Relaxed structures from a DFT study of Cr on Mo's site beside a vacancy of Se in free-standing monolayer 2H-MoSe2

They can include metastable forms and reference structures, such as a clean host or a free molecule. Learned potentials proposed many of the starting structures, and made any amorphous part.

A slab (CrMo35Se71, charge +1, net moment 5 μB), relaxed in r2SCAN+rVV10:
107
Lattice="19.822 0 0 -9.911 17.1663 0 0 0 19" pbc="T T F"
Se 3.329 1.901 7.83
Se 16.493 1.901 7.83
Se -1.674 4.827 7.821
Se 1.673 4.826 7.822
Se -8.176 16.151 7.772
Se 8.174 16.151 7.772
Se 6.62 1.92 7.878
Se 9.91 1.915 7.892
Se 13.201 1.92 7.878
Se 4.962 4.783 7.891
Se 8.262 4.777 7.904
Se 11.559 4.777 7.904
Se 14.859 4.783 7.891
Se -3.313 7.642 7.903
Se -0.001 7.645 7.902
Se 3.311 7.641 7.903
Se 6.609 7.632 7.907
Se 9.91 7.628 7.908
Se 13.211 7.632 7.907
Se -4.951 10.481 7.902
Se -1.652 10.491 7.904
Se 1.65 10.491 7.904
Se 4.95 10.481 7.903
Se 8.255 10.475 7.9
Se 11.566 10.475 7.9
Se -6.589 13.316 7.873
Se -3.293 13.338 7.892
Se -0.001 13.346 7.898
Se 3.291 13.338 7.892
Se 6.587 13.316 7.873
Se 9.91 13.315 7.853
Se -4.905 16.191 7.851
Se -1.64 16.211 7.889
Se 1.639 16.211 7.889
Se 4.904 16.191 7.851
Se -0.001 1.824 8.061
Cr 9.91 16.855 9.307
Mo -1.691 2.976 9.447
Mo 1.691 2.974 9.448
Mo 6.61 0.008 9.533
Mo 13.211 0.007 9.533
Mo 4.953 2.863 9.528
Mo 14.868 2.862 9.527
Mo -0.001 5.703 9.531
Mo 9.91 11.442 9.546
Mo -4.952 14.304 9.533
Mo 4.95 14.304 9.534
Mo 8.259 14.29 9.496
Mo 11.561 14.29 9.496
Mo 6.562 17.15 9.479
Mo -6.563 17.151 9.478
Mo 9.91 0.008 9.55
Mo 8.259 2.863 9.552
Mo 11.561 2.863 9.553
Mo -3.295 5.722 9.551
Mo 3.293 5.722 9.551
Mo 6.605 5.725 9.561
Mo 9.91 5.725 9.566
Mo 13.216 5.725 9.561
Mo -1.657 8.584 9.56
Mo 1.655 8.584 9.561
Mo 4.958 8.582 9.567
Mo 8.26 8.58 9.567
Mo 11.561 8.58 9.567
Mo 14.863 8.582 9.567
Mo -6.604 11.435 9.555
Mo -3.304 11.441 9.561
Mo -0.001 11.444 9.563
Mo 3.303 11.441 9.561
Mo 6.602 11.435 9.555
Mo -1.651 14.306 9.552
Mo 1.649 14.305 9.553
Se 3.238 1.908 11.136
Se 16.583 1.908 11.135
Se -8.295 16.288 11.079
Se 8.294 16.286 11.079
Se 6.594 1.91 11.197
Se 9.91 1.91 11.213
Se 13.227 1.91 11.198
Se -1.629 4.746 11.21
Se 1.627 4.746 11.21
Se 4.946 4.758 11.201
Se 8.256 4.765 11.219
Se 11.565 4.765 11.219
Se 14.875 4.758 11.201
Se -3.303 7.623 11.218
Se -0.001 7.613 11.202
Se 3.302 7.623 11.219
Se 6.608 7.627 11.227
Se 9.91 7.628 11.228
Se 13.213 7.627 11.227
Se -4.957 10.493 11.223
Se -1.653 10.49 11.222
Se 1.651 10.49 11.222
Se 4.955 10.493 11.223
Se 8.261 10.496 11.216
Se 11.559 10.496 11.216
Se -6.622 13.366 11.187
Se -3.31 13.358 11.208
Se -0.001 13.357 11.216
Se 3.308 13.357 11.208
Se 6.62 13.366 11.188
Se 9.91 13.374 11.178
Se -4.955 16.218 11.18
Se -1.656 16.22 11.203
Se 1.655 16.22 11.203
Se 4.953 16.217 11.18

A slab (CrMo35Se71, charge +1, net moment 3 μB), relaxed in HSE06:
107
Lattice="19.6876 0 0 -9.8438 17.05 0 0 0 19" pbc="T T F"
Se 16.379 1.885 7.847
Se -1.665 4.806 7.818
Se 1.674 4.774 7.848
Se -8.123 16.04 7.768
Se 8.129 16.045 7.805
Se 3.302 1.913 7.856
Se 6.575 1.907 7.898
Se 9.841 1.901 7.912
Se 13.109 1.903 7.892
Se 4.932 4.75 7.915
Se 8.206 4.745 7.922
Se 11.481 4.744 7.92
Se 14.757 4.749 7.905
Se -3.291 7.594 7.916
Se 0.004 7.591 7.914
Se 3.292 7.587 7.919
Se 6.566 7.581 7.926
Se 9.844 7.577 7.926
Se 13.122 7.582 7.921
Se -4.918 10.413 7.92
Se -1.64 10.421 7.918
Se 1.64 10.42 7.92
Se 4.918 10.409 7.922
Se 8.199 10.405 7.919
Se 11.489 10.405 7.917
Se -6.543 13.229 7.891
Se 3.27 13.247 7.911
Se 6.543 13.226 7.893
Se 9.846 13.226 7.877
Se -3.272 13.252 7.909
Se -0.001 13.256 7.916
Se -4.886 16.092 7.879
Se -1.633 16.101 7.906
Se 1.627 16.1 7.907
Se 4.872 16.079 7.87
Se -0.004 1.834 8.036
Cr 9.889 16.774 9.333
Mo -1.666 2.973 9.434
Mo 3.29 0.003 9.487
Mo 6.566 0.009 9.547
Mo 13.122 0.007 9.544
Mo 4.925 2.844 9.546
Mo 14.763 2.843 9.532
Mo 1.657 2.929 9.468
Mo 0.001 5.654 9.532
Mo -4.921 14.208 9.545
Mo 4.916 14.207 9.547
Mo 8.204 14.187 9.512
Mo 11.487 14.196 9.509
Mo 6.521 17.027 9.492
Mo 9.841 0.005 9.561
Mo 8.202 2.845 9.565
Mo 11.485 2.842 9.562
Mo -3.266 5.683 9.554
Mo 3.272 5.686 9.565
Mo 6.563 5.688 9.575
Mo 9.845 5.685 9.576
Mo 13.129 5.688 9.568
Mo -1.644 8.525 9.566
Mo 1.648 8.524 9.568
Mo 4.924 8.522 9.579
Mo 8.205 8.523 9.579
Mo 11.485 8.522 9.577
Mo 14.763 8.524 9.575
Mo -6.559 11.36 9.566
Mo -3.28 11.365 9.57
Mo -0.001 11.365 9.571
Mo 3.281 11.363 9.572
Mo 6.558 11.358 9.568
Mo 9.845 11.363 9.559
Mo -1.641 14.21 9.563
Mo 1.638 14.207 9.564
Se 3.218 1.904 11.147
Se 16.483 1.907 11.129
Se -8.236 16.171 11.113
Se 8.236 16.174 11.084
Se 6.553 1.894 11.207
Se 9.844 1.896 11.216
Se 13.14 1.897 11.201
Se -1.611 4.714 11.207
Se 1.614 4.714 11.203
Se 4.917 4.728 11.209
Se 8.203 4.734 11.225
Se 11.49 4.733 11.22
Se 14.778 4.725 11.199
Se -3.278 7.569 11.217
Se 0.001 7.554 11.197
Se 3.279 7.573 11.225
Se 6.565 7.577 11.232
Se 9.846 7.576 11.231
Se 13.126 7.575 11.229
Se -4.922 10.422 11.224
Se -1.641 10.416 11.222
Se 1.639 10.416 11.223
Se 4.922 10.421 11.227
Se 8.206 10.425 11.221
Se 11.484 10.424 11.22
Se -6.575 13.277 11.194
Se -3.289 13.269 11.211
Se -0.002 13.265 11.218
Se 3.285 13.266 11.213
Se 6.574 13.274 11.196
Se 9.849 13.282 11.182
Se -4.938 16.119 11.175
Se -1.647 16.109 11.209
Se 1.643 16.11 11.207
Se 4.918 16.108 11.186

A slab (CrMo35Se71, charge +1, net moment 5 μB), relaxed in HSE06:
107
Lattice="19.6876 0 0 -9.8438 17.05 0 0 0 19" pbc="T T F"
Se 3.309 1.879 7.841
Se 16.378 1.88 7.841
Se -1.667 4.808 7.822
Se 1.666 4.808 7.821
Se -8.102 16.034 7.78
Se 8.102 16.035 7.78
Se 6.577 1.905 7.883
Se 9.844 1.901 7.897
Se 13.11 1.905 7.883
Se 8.206 4.745 7.908
Se 11.481 4.745 7.908
Se 4.929 4.752 7.895
Se 14.758 4.752 7.895
Se -3.291 7.594 7.91
Se 0 7.598 7.908
Se 3.291 7.594 7.91
Se 6.565 7.582 7.913
Se 9.844 7.578 7.914
Se 13.122 7.582 7.913
Se -4.916 10.41 7.911
Se -1.639 10.421 7.911
Se 1.639 10.421 7.911
Se 4.916 10.41 7.91
Se 8.199 10.405 7.909
Se 11.489 10.405 7.909
Se -6.539 13.222 7.883
Se -3.267 13.245 7.901
Se 3.267 13.246 7.901
Se 6.539 13.223 7.883
Se 9.844 13.226 7.865
Se 0 13.254 7.905
Se -4.862 16.075 7.858
Se -1.626 16.099 7.895
Se 1.627 16.099 7.895
Se 4.862 16.076 7.857
Se -0.001 1.842 8.045
Cr 9.844 16.74 9.318
Mo -1.679 2.972 9.44
Mo 1.678 2.972 9.439
Mo 6.569 0.004 9.533
Mo 9.844 0.007 9.549
Mo 13.118 0.005 9.533
Mo 4.924 2.846 9.524
Mo 8.204 2.843 9.55
Mo 11.483 2.843 9.55
Mo 14.763 2.846 9.524
Mo -3.273 5.687 9.55
Mo 0 5.671 9.53
Mo 3.272 5.687 9.549
Mo 9.844 11.364 9.549
Mo -4.912 14.206 9.537
Mo 4.912 14.206 9.537
Mo 8.199 14.185 9.502
Mo 11.488 14.184 9.502
Mo -6.503 17.021 9.484
Mo 6.503 17.022 9.483
Mo 6.56 5.687 9.558
Mo 9.844 5.685 9.563
Mo 13.127 5.687 9.559
Mo -1.645 8.528 9.561
Mo 1.645 8.528 9.561
Mo 4.925 8.525 9.567
Mo 8.204 8.521 9.567
Mo 11.483 8.521 9.567
Mo 14.762 8.525 9.567
Mo -6.556 11.356 9.557
Mo -3.28 11.362 9.563
Mo 0 11.366 9.564
Mo 3.28 11.362 9.563
Mo 6.556 11.356 9.557
Mo -1.637 14.207 9.554
Mo 1.637 14.207 9.554
Se 3.221 1.897 11.124
Se 16.466 1.897 11.124
Se -8.216 16.166 11.084
Se 8.216 16.166 11.085
Se 6.551 1.898 11.188
Se 9.844 1.898 11.204
Se 13.136 1.898 11.188
Se -1.62 4.723 11.204
Se 1.62 4.722 11.204
Se 4.914 4.726 11.192
Se 8.201 4.733 11.209
Se 11.487 4.733 11.209
Se 14.774 4.726 11.192
Se -3.281 7.573 11.212
Se 0 7.565 11.196
Se 3.281 7.573 11.212
Se 6.564 7.575 11.219
Se 9.844 7.575 11.22
Se 13.123 7.575 11.219
Se -4.922 10.42 11.218
Se -1.64 10.418 11.216
Se 1.64 10.418 11.216
Se 4.921 10.42 11.218
Se 8.205 10.423 11.21
Se 11.482 10.423 11.21
Se -6.571 13.271 11.185
Se -3.283 13.264 11.204
Se 0 13.265 11.21
Se 3.283 13.265 11.204
Se 6.571 13.271 11.185
Se 9.844 13.281 11.174
Se -4.908 16.103 11.179
Se -1.641 16.11 11.197
Se 1.642 16.11 11.197
Se 4.908 16.104 11.179

A slab (CrMo35Se71, charge +1, net moment 1 μB), relaxed in HSE06:
107
Lattice="19.6876 0 0 -9.8438 17.05 0 0 0 19" pbc="T T F"
Se 3.306 1.905 7.843
Se 16.382 1.904 7.843
Se -1.676 4.777 7.845
Se 1.676 4.776 7.845
Se -8.131 16.041 7.778
Se 8.131 16.041 7.779
Se 6.575 1.907 7.889
Se 9.844 1.902 7.903
Se 13.113 1.907 7.889
Se 8.207 4.746 7.912
Se 11.481 4.746 7.912
Se 4.931 4.751 7.906
Se 14.757 4.751 7.906
Se -3.291 7.587 7.911
Se 0 7.578 7.912
Se 3.291 7.587 7.911
Se 6.566 7.582 7.915
Se 9.844 7.579 7.918
Se 13.122 7.582 7.916
Se -4.918 10.41 7.911
Se -1.639 10.414 7.91
Se 1.64 10.414 7.91
Se 4.918 10.41 7.911
Se 8.2 10.408 7.908
Se 11.488 10.408 7.908
Se -6.541 13.227 7.879
Se -3.271 13.249 7.898
Se 3.271 13.249 7.898
Se 6.541 13.227 7.879
Se 9.844 13.232 7.871
Se 0 13.254 7.905
Se -4.885 16.089 7.869
Se -1.631 16.101 7.895
Se 1.631 16.101 7.895
Se 4.885 16.089 7.869
Se 0 1.841 8.067
Cr 9.844 16.773 9.335
Mo 3.3 0.001 9.482
Mo 6.567 0.007 9.536
Mo 13.121 0.007 9.536
Mo 16.387 0 9.482
Mo 4.923 2.844 9.537
Mo 14.764 2.844 9.537
Mo -1.679 2.933 9.466
Mo 1.679 2.932 9.467
Mo 0 5.647 9.536
Mo 9.844 11.365 9.549
Mo -8.192 14.194 9.502
Mo -4.919 14.205 9.534
Mo 4.919 14.205 9.534
Mo 8.192 14.193 9.502
Mo 9.844 0.004 9.55
Mo 8.203 2.846 9.555
Mo 11.485 2.846 9.555
Mo -3.276 5.688 9.559
Mo 3.276 5.688 9.559
Mo 6.564 5.689 9.565
Mo 9.844 5.686 9.568
Mo 13.124 5.689 9.565
Mo -1.645 8.52 9.561
Mo 1.646 8.52 9.561
Mo 4.925 8.524 9.568
Mo 8.204 8.525 9.568
Mo 11.484 8.525 9.568
Mo 14.763 8.524 9.568
Mo -6.559 11.361 9.556
Mo -3.279 11.363 9.56
Mo 0 11.362 9.561
Mo 3.28 11.363 9.56
Mo 6.559 11.361 9.556
Mo -1.64 14.209 9.551
Mo 1.64 14.208 9.551
Se 3.23 1.897 11.145
Se 16.458 1.896 11.144
Se -8.233 16.165 11.096
Se 8.233 16.165 11.096
Se 6.555 1.894 11.195
Se 9.844 1.896 11.205
Se 13.133 1.894 11.195
Se -1.626 4.715 11.203
Se 1.627 4.715 11.203
Se 4.921 4.729 11.201
Se 8.203 4.735 11.215
Se 11.485 4.735 11.215
Se 14.768 4.729 11.201
Se -3.282 7.577 11.217
Se 0 7.552 11.196
Se 3.282 7.577 11.217
Se 6.565 7.579 11.222
Se 9.844 7.58 11.221
Se 13.123 7.58 11.222
Se -4.922 10.424 11.215
Se -1.64 10.416 11.213
Se 1.64 10.416 11.213
Se 4.922 10.424 11.215
Se 8.206 10.428 11.211
Se 11.482 10.428 11.211
Se -6.571 13.274 11.187
Se -3.286 13.267 11.2
Se 0 13.264 11.205
Se 3.286 13.267 11.2
Se 6.571 13.274 11.187
Se 9.844 13.286 11.169
Se -4.931 16.114 11.167
Se -1.645 16.108 11.197
Se 1.645 16.108 11.197
Se 4.931 16.113 11.167

A slab (CrMo35Se71, net moment 2 μB), relaxed in HSE06:
107
Lattice="19.6876 0 0 -9.8438 17.05 0 0 0 19" pbc="T T F"
Se 3.307 1.917 7.835
Se 16.393 1.916 7.848
Se -1.669 4.754 7.837
Se 1.666 4.765 7.825
Se 8.138 16.045 7.778
Se -8.15 16.052 7.783
Se 6.576 1.905 7.892
Se 9.846 1.902 7.912
Se 13.117 1.906 7.895
Se 4.932 4.748 7.902
Se 8.207 4.744 7.917
Se 11.484 4.744 7.92
Se 14.759 4.746 7.909
Se -3.289 7.58 7.908
Se -0.001 7.583 7.894
Se 3.288 7.585 7.899
Se 6.566 7.581 7.914
Se 9.845 7.578 7.922
Se 13.123 7.58 7.919
Se -4.918 10.411 7.912
Se -1.641 10.417 7.904
Se 1.639 10.419 7.901
Se 4.917 10.41 7.907
Se 8.2 10.41 7.907
Se 11.488 10.41 7.91
Se -6.541 13.235 7.879
Se 6.538 13.23 7.875
Se 9.844 13.24 7.876
Se -3.273 13.254 7.899
Se -0.001 13.258 7.903
Se 3.27 13.253 7.896
Se -4.897 16.098 7.871
Se -1.632 16.103 7.898
Se 1.632 16.104 7.898
Se 4.891 16.095 7.871
Se 0.005 1.813 7.996
Cr 9.834 16.806 9.335
Mo 1.652 2.908 9.439
Mo 3.289 0.025 9.479
Mo 6.566 0.006 9.537
Mo 13.122 0.006 9.539
Mo 16.4 0.011 9.479
Mo 4.92 2.843 9.531
Mo 14.771 2.844 9.539
Mo -1.629 2.903 9.452
Mo 0.003 5.649 9.51
Mo 3.265 5.684 9.542
Mo 1.644 8.521 9.547
Mo 9.843 11.367 9.548
Mo -8.187 14.2 9.502
Mo -4.922 14.208 9.534
Mo 1.64 14.209 9.55
Mo 4.919 14.205 9.532
Mo 8.181 14.198 9.499
Mo 9.844 0.002 9.554
Mo 8.201 2.845 9.56
Mo 11.49 2.845 9.562
Mo -3.267 5.678 9.553
Mo 6.562 5.689 9.563
Mo 9.844 5.685 9.572
Mo 13.128 5.688 9.569
Mo -4.92 8.521 9.567
Mo -1.643 8.52 9.551
Mo 4.919 8.521 9.562
Mo 8.201 8.527 9.568
Mo 11.486 8.527 9.57
Mo -6.558 11.366 9.555
Mo -3.278 11.365 9.557
Mo -0.001 11.363 9.554
Mo 3.277 11.365 9.554
Mo 6.556 11.363 9.552
Mo -1.641 14.21 9.551
Se 3.205 1.911 11.139
Se 16.486 1.901 11.137
Se -8.253 16.178 11.089
Se 8.24 16.166 11.092
Se 6.545 1.893 11.196
Se 9.844 1.894 11.208
Se 13.142 1.891 11.199
Se -1.597 4.696 11.182
Se 1.606 4.694 11.178
Se 4.907 4.729 11.192
Se 8.197 4.735 11.216
Se 11.489 4.734 11.219
Se 14.78 4.726 11.202
Se 0.002 7.545 11.177
Se -3.271 7.567 11.209
Se 3.271 7.566 11.203
Se 6.558 7.58 11.217
Se 9.843 7.582 11.221
Se 13.128 7.58 11.222
Se -4.92 10.424 11.211
Se -1.638 10.413 11.205
Se 1.638 10.413 11.203
Se 4.918 10.421 11.207
Se 8.203 10.432 11.208
Se 11.482 10.433 11.209
Se -6.571 13.281 11.187
Se -3.288 13.269 11.198
Se -0.001 13.262 11.201
Se 3.286 13.267 11.196
Se 6.567 13.275 11.185
Se 9.843 13.295 11.161
Se -4.947 16.123 11.162
Se -1.648 16.107 11.199
Se 1.647 16.106 11.199
Se 4.942 16.117 11.162

A slab (CrMo35Se71, net moment 4 μB), relaxed in HSE06:
107
Lattice="19.6876 0 0 -9.8438 17.05 0 0 0 19" pbc="T T F"
Se 3.328 1.904 7.835
Se 16.376 1.878 7.848
Se -1.662 4.799 7.831
Se 1.661 4.781 7.843
Se -8.129 16.048 7.771
Se 8.117 16.044 7.803
Se 6.583 1.9 7.894
Se 9.844 1.899 7.913
Se 13.109 1.902 7.895
Se 4.933 4.75 7.909
Se 8.208 4.744 7.92
Se 11.482 4.744 7.923
Se 14.76 4.748 7.908
Se -3.289 7.59 7.922
Se 0.002 7.592 7.915
Se 3.288 7.591 7.912
Se 6.566 7.583 7.924
Se 9.844 7.58 7.929
Se 13.123 7.583 7.926
Se -4.917 10.414 7.924
Se -1.64 10.419 7.921
Se 1.638 10.42 7.92
Se 4.916 10.41 7.92
Se 8.199 10.41 7.92
Se 11.488 10.411 7.921
Se -6.542 13.235 7.893
Se -3.27 13.25 7.911
Se 3.266 13.245 7.91
Se 6.539 13.227 7.893
Se 9.848 13.236 7.881
Se -0.002 13.253 7.916
Se -4.883 16.089 7.873
Se -1.629 16.097 7.905
Se 1.625 16.097 7.906
Se 4.863 16.074 7.868
Se 0.004 1.825 8.023
Cr 9.878 16.769 9.334
Mo 1.7 2.904 9.445
Mo -1.669 2.95 9.436
Mo 3.313 0.01 9.486
Mo 6.573 0.002 9.543
Mo 13.117 0.002 9.544
Mo 4.931 2.838 9.534
Mo 14.762 2.841 9.534
Mo 0 5.667 9.536
Mo -8.196 14.199 9.511
Mo -4.916 14.208 9.545
Mo 4.909 14.205 9.546
Mo 8.196 14.192 9.512
Mo 6.506 17.016 9.492
Mo 9.842 0.002 9.561
Mo 8.205 2.844 9.563
Mo 11.485 2.841 9.563
Mo -3.27 5.681 9.558
Mo 3.269 5.691 9.551
Mo 6.565 5.689 9.569
Mo 9.844 5.685 9.576
Mo 13.129 5.687 9.571
Mo -4.924 8.525 9.578
Mo -1.641 8.526 9.57
Mo 1.646 8.526 9.567
Mo 4.921 8.523 9.575
Mo 8.204 8.526 9.577
Mo 11.485 8.525 9.578
Mo -6.558 11.365 9.567
Mo -3.278 11.365 9.572
Mo -0.001 11.364 9.572
Mo 3.278 11.362 9.571
Mo 6.555 11.359 9.567
Mo 9.843 11.369 9.559
Mo -1.638 14.207 9.563
Mo 1.637 14.205 9.563
Se 16.472 1.895 11.129
Se -8.242 16.182 11.107
Se 8.221 16.175 11.086
Se 3.232 1.905 11.151
Se 6.553 1.892 11.2
Se 9.844 1.894 11.214
Se 13.139 1.894 11.199
Se -1.609 4.707 11.203
Se 1.624 4.695 11.186
Se 4.911 4.725 11.194
Se 8.2 4.733 11.221
Se 11.489 4.732 11.22
Se 14.778 4.721 11.201
Se -3.277 7.568 11.219
Se 0.004 7.557 11.201
Se 3.277 7.567 11.219
Se 6.561 7.576 11.226
Se 9.843 7.578 11.229
Se 13.126 7.576 11.229
Se -4.922 10.425 11.225
Se -1.64 10.416 11.224
Se 1.64 10.415 11.222
Se 4.92 10.419 11.224
Se 8.204 10.429 11.219
Se 11.482 10.43 11.219
Se -6.573 13.284 11.194
Se -3.287 13.269 11.211
Se -0.001 13.263 11.218
Se 3.282 13.263 11.212
Se 6.57 13.274 11.195
Se 9.85 13.291 11.18
Se -4.933 16.118 11.177
Se -1.646 16.107 11.208
Se 1.641 16.106 11.207
Se 4.909 16.102 11.187

A slab (CrMo35Se71, net moment 2 μB), relaxed in HSE06:
107
Lattice="19.6876 0 0 -9.8438 17.05 0 0 0 19" pbc="T T F"
Se 3.309 1.915 7.834
Se 16.392 1.914 7.847
Se -1.669 4.754 7.838
Se 1.667 4.765 7.825
Se 8.137 16.044 7.778
Se -8.15 16.051 7.783
Se 6.576 1.904 7.891
Se 9.846 1.902 7.912
Se 13.117 1.906 7.895
Se 4.933 4.747 7.903
Se 8.207 4.743 7.917
Se 11.484 4.743 7.92
Se 14.759 4.746 7.909
Se -3.288 7.579 7.908
Se -0.001 7.581 7.895
Se 3.289 7.585 7.9
Se 6.566 7.58 7.914
Se 9.845 7.577 7.923
Se 13.124 7.579 7.919
Se -4.918 10.41 7.912
Se -1.641 10.416 7.904
Se 1.639 10.418 7.901
Se 4.917 10.409 7.907
Se 8.2 10.409 7.907
Se 11.488 10.409 7.91
Se -6.541 13.234 7.878
Se 6.538 13.229 7.875
Se 9.845 13.24 7.876
Se -3.273 13.253 7.898
Se -0.001 13.257 7.903
Se 3.27 13.252 7.895
Se -4.896 16.097 7.87
Se -1.632 16.102 7.897
Se 1.632 16.103 7.897
Se 4.891 16.094 7.871
Se 0.006 1.813 8
Cr 9.834 16.804 9.336
Mo 1.657 2.908 9.439
Mo 3.29 0.024 9.479
Mo 6.567 0.005 9.537
Mo 13.122 0.005 9.538
Mo 16.399 0.01 9.478
Mo 4.921 2.842 9.531
Mo 14.771 2.843 9.539
Mo -1.631 2.902 9.452
Mo 0.003 5.648 9.512
Mo 3.265 5.684 9.542
Mo 1.644 8.521 9.547
Mo 9.843 11.366 9.548
Mo -8.186 14.2 9.502
Mo -4.921 14.207 9.534
Mo 1.64 14.208 9.549
Mo 4.919 14.204 9.532
Mo 8.181 14.197 9.499
Mo 9.844 0.001 9.554
Mo 8.201 2.844 9.56
Mo 11.49 2.844 9.562
Mo -3.267 5.677 9.553
Mo 6.562 5.689 9.563
Mo 9.845 5.684 9.572
Mo 13.128 5.687 9.569
Mo -4.92 8.52 9.567
Mo -1.642 8.519 9.551
Mo 4.92 8.52 9.562
Mo 8.202 8.526 9.568
Mo 11.487 8.526 9.57
Mo -6.558 11.365 9.555
Mo -3.278 11.364 9.557
Mo 0 11.362 9.554
Mo 3.277 11.364 9.554
Mo 6.557 11.362 9.552
Mo -1.64 14.209 9.55
Se 3.206 1.909 11.14
Se 16.485 1.9 11.137
Se -8.252 16.177 11.089
Se 8.239 16.165 11.092
Se 6.546 1.892 11.196
Se 9.844 1.893 11.208
Se 13.142 1.89 11.199
Se -1.597 4.695 11.182
Se 1.608 4.694 11.178
Se 4.907 4.727 11.191
Se 8.198 4.734 11.216
Se 11.489 4.733 11.219
Se 14.78 4.726 11.202
Se 0.003 7.544 11.177
Se -3.271 7.567 11.209
Se 3.272 7.566 11.204
Se 6.558 7.579 11.218
Se 9.843 7.581 11.221
Se 13.129 7.579 11.222
Se -4.919 10.423 11.21
Se -1.638 10.413 11.205
Se 1.639 10.412 11.203
Se 4.918 10.421 11.207
Se 8.203 10.431 11.208
Se 11.483 10.432 11.209
Se -6.571 13.28 11.187
Se -3.287 13.268 11.197
Se 0 13.261 11.2
Se 3.286 13.266 11.196
Se 6.568 13.274 11.185
Se 9.843 13.294 11.161
Se -4.946 16.121 11.162
Se -1.648 16.106 11.198
Se 1.647 16.104 11.198
Se 4.942 16.116 11.162

A slab (CrMo35Se71, charge +2, net moment 2 μB), relaxed in HSE06:
107
Lattice="19.6876 0 0 -9.8438 17.05 0 0 0 19" pbc="T T F"
Se 3.295 1.916 7.846
Se 16.392 1.915 7.848
Se -1.68 4.777 7.843
Se 1.679 4.777 7.842
Se -8.134 16.042 7.775
Se 8.132 16.041 7.775
Se 6.574 1.909 7.89
Se 9.844 1.901 7.905
Se 13.114 1.909 7.892
Se 4.933 4.747 7.909
Se 8.206 4.745 7.913
Se 11.482 4.744 7.914
Se 14.755 4.747 7.912
Se -3.292 7.586 7.91
Se 0 7.574 7.913
Se 3.292 7.586 7.909
Se 6.568 7.58 7.915
Se 9.844 7.574 7.916
Se 13.119 7.579 7.915
Se -4.918 10.408 7.908
Se -1.641 10.415 7.908
Se 1.641 10.415 7.908
Se 4.918 10.408 7.908
Se 8.198 10.403 7.906
Se 11.489 10.403 7.905
Se -6.544 13.227 7.881
Se 6.543 13.226 7.883
Se 9.843 13.22 7.865
Se -3.271 13.251 7.895
Se 0 13.255 7.904
Se 3.271 13.251 7.897
Se -4.89 16.094 7.872
Se -1.633 16.104 7.897
Se 1.634 16.104 7.898
Se 4.889 16.094 7.874
Se -0.001 1.849 8.074
Cr 9.842 16.769 9.325
Mo 3.286 0.004 9.485
Mo 6.562 0.013 9.538
Mo 13.125 0.013 9.541
Mo 16.401 0.003 9.487
Mo 4.921 2.837 9.542
Mo 14.766 2.838 9.544
Mo -1.677 2.946 9.477
Mo 1.676 2.946 9.476
Mo 0 5.632 9.534
Mo 9.844 11.359 9.548
Mo -4.919 14.206 9.534
Mo 4.918 14.205 9.536
Mo 8.206 14.194 9.502
Mo 11.482 14.195 9.5
Mo 9.844 0.004 9.554
Mo 8.202 2.845 9.559
Mo 11.485 2.845 9.56
Mo -3.275 5.686 9.563
Mo 3.275 5.686 9.562
Mo 6.564 5.689 9.567
Mo 9.844 5.684 9.57
Mo 13.123 5.689 9.569
Mo -1.647 8.52 9.56
Mo 1.647 8.52 9.56
Mo 4.925 8.521 9.568
Mo 8.207 8.522 9.569
Mo 11.481 8.523 9.569
Mo 14.762 8.522 9.569
Mo -3.282 11.365 9.559
Mo 0 11.361 9.56
Mo 3.282 11.365 9.56
Mo 6.559 11.356 9.556
Mo 13.129 11.356 9.555
Mo -1.641 14.209 9.552
Mo 1.64 14.209 9.553
Se -8.243 16.166 11.093
Se 8.243 16.165 11.096
Se 3.218 1.903 11.151
Se 6.555 1.895 11.202
Se 9.843 1.894 11.211
Se 13.131 1.895 11.205
Se 16.469 1.903 11.153
Se -1.626 4.723 11.212
Se 1.627 4.722 11.211
Se 4.922 4.728 11.204
Se 8.202 4.734 11.219
Se 11.484 4.734 11.22
Se 14.765 4.729 11.206
Se 0 7.547 11.192
Se -3.282 7.579 11.219
Se 3.282 7.579 11.218
Se 6.566 7.579 11.224
Se 9.844 7.576 11.225
Se 13.121 7.58 11.225
Se -4.922 10.423 11.216
Se -1.641 10.417 11.213
Se 1.641 10.416 11.213
Se 4.922 10.422 11.217
Se 8.205 10.423 11.213
Se 11.483 10.424 11.213
Se -6.575 13.273 11.183
Se -3.286 13.268 11.203
Se 0 13.262 11.206
Se 3.285 13.267 11.204
Se 6.575 13.272 11.185
Se 9.844 13.275 11.174
Se -4.936 16.115 11.167
Se -1.648 16.108 11.199
Se 1.647 16.108 11.201
Se 4.936 16.115 11.17
